Relaxed structures: R-3m SrCN2(01-12) on F-43m InSb(110)

4 cells of SrCN2(01-12) on 3 of InSb(110), with [2-1-10] along [1-1-2]; the film is strained by +2.2% and +1.1% in the plane and +0.3% along its normal. The learned potential PET-MAD placed the film on the substrate, for up to three pairs of terminations. DFT then relaxed up to 6 Å on each side of the interface, with the rest of the substrate held and the rest of the film rigid, and the same atoms of each slab alone.

The strained slab of R-3m SrCN2(01-12) alone (24 C, 48 N and 24 Sr atoms), relaxed in r2SCAN+rVV10:
96
Lattice="4.6157 6.5275 0 -9.2313 6.5275 0 0 0 30.24" pbc="T T F"
N -2.302 2.617 7.289
N -6.907 5.892 7.309
N 0.007 5.881 7.306
N -4.598 9.157 7.308
C -3.277 3.316 7.523
C -7.894 6.58 7.529
C -0.971 6.58 7.529
C -5.586 9.844 7.528
Sr 0.134 3.343 7.563
Sr -4.474 6.618 7.571
Sr 2.443 6.608 7.563
Sr -2.164 9.881 7.57
N 0.343 0.747 7.779
N -4.262 4.022 7.784
N 2.65 4.011 7.778
N -1.957 7.287 7.783
N 0.211 3.292 10.121
N -4.398 6.564 10.129
N 2.521 6.558 10.121
N -2.091 9.827 10.128
Sr 0.428 0.688 10.458
Sr -4.183 3.958 10.46
C -0.733 3.959 10.545
Sr 2.734 3.953 10.458
C -5.348 7.224 10.549
Sr -1.875 7.221 10.46
C 1.576 7.225 10.545
C -3.04 10.488 10.548
N -1.679 4.63 10.959
N -6.299 7.889 10.959
N 0.629 7.893 10.96
N -3.992 11.151 10.959
N 0.254 0.873 13.039
N -4.361 4.137 13.039
N 2.562 4.137 13.039
N -2.054 7.401 13.039
C -0.701 1.419 13.588
C -5.317 4.683 13.588
Sr -1.854 4.684 13.587
C 1.606 4.683 13.588
Sr -6.47 7.948 13.587
C -3.009 7.947 13.588
Sr 0.454 7.948 13.587
Sr -4.162 11.211 13.587
N -1.656 1.968 14.136
N -6.272 5.231 14.136
N 0.652 5.231 14.136
N -3.964 8.495 14.136
N -2.03 4.936 16.166
N -6.646 8.2 16.166
N 0.278 8.2 16.166
N -4.338 11.464 16.166
Sr -1.83 2.219 16.714
Sr -6.446 5.483 16.714
C -2.986 5.482 16.715
Sr 0.477 5.483 16.714
C -7.601 8.746 16.715
Sr -4.138 8.747 16.714
C -0.678 8.746 16.715
C -5.294 12.01 16.715
N 0.675 2.767 17.263
N -3.94 6.031 17.263
N 2.983 6.031 17.263
N -1.633 9.294 17.263
N -1.992 2.275 19.353
N -6.608 5.539 19.353
N 0.316 5.539 19.353
N -4.3 8.803 19.353
C -2.941 2.935 19.771
C -7.557 6.199 19.771
C -0.633 6.199 19.771
C -5.249 9.463 19.771
Sr 0.513 2.942 19.859
Sr -4.102 6.205 19.859
Sr 2.821 6.205 19.859
Sr -1.794 9.469 19.859
N -3.888 3.596 20.189
N -8.504 6.86 20.189
N -1.58 6.86 20.189
N -6.196 10.124 20.189
N 0.581 2.895 22.54
N -4.035 6.159 22.54
N 2.888 6.159 22.54
N -1.727 9.423 22.54
Sr -3.828 3.558 22.753
C -0.411 3.589 22.808
Sr -8.443 6.821 22.753
Sr -1.52 6.822 22.753
C -5.027 6.853 22.808
C 1.897 6.853 22.808
Sr -6.135 10.085 22.753
C -2.719 10.117 22.808
N -1.393 4.279 23.029
N -6.009 7.543 23.029
N 0.915 7.543 23.029
N -3.701 10.806 23.029
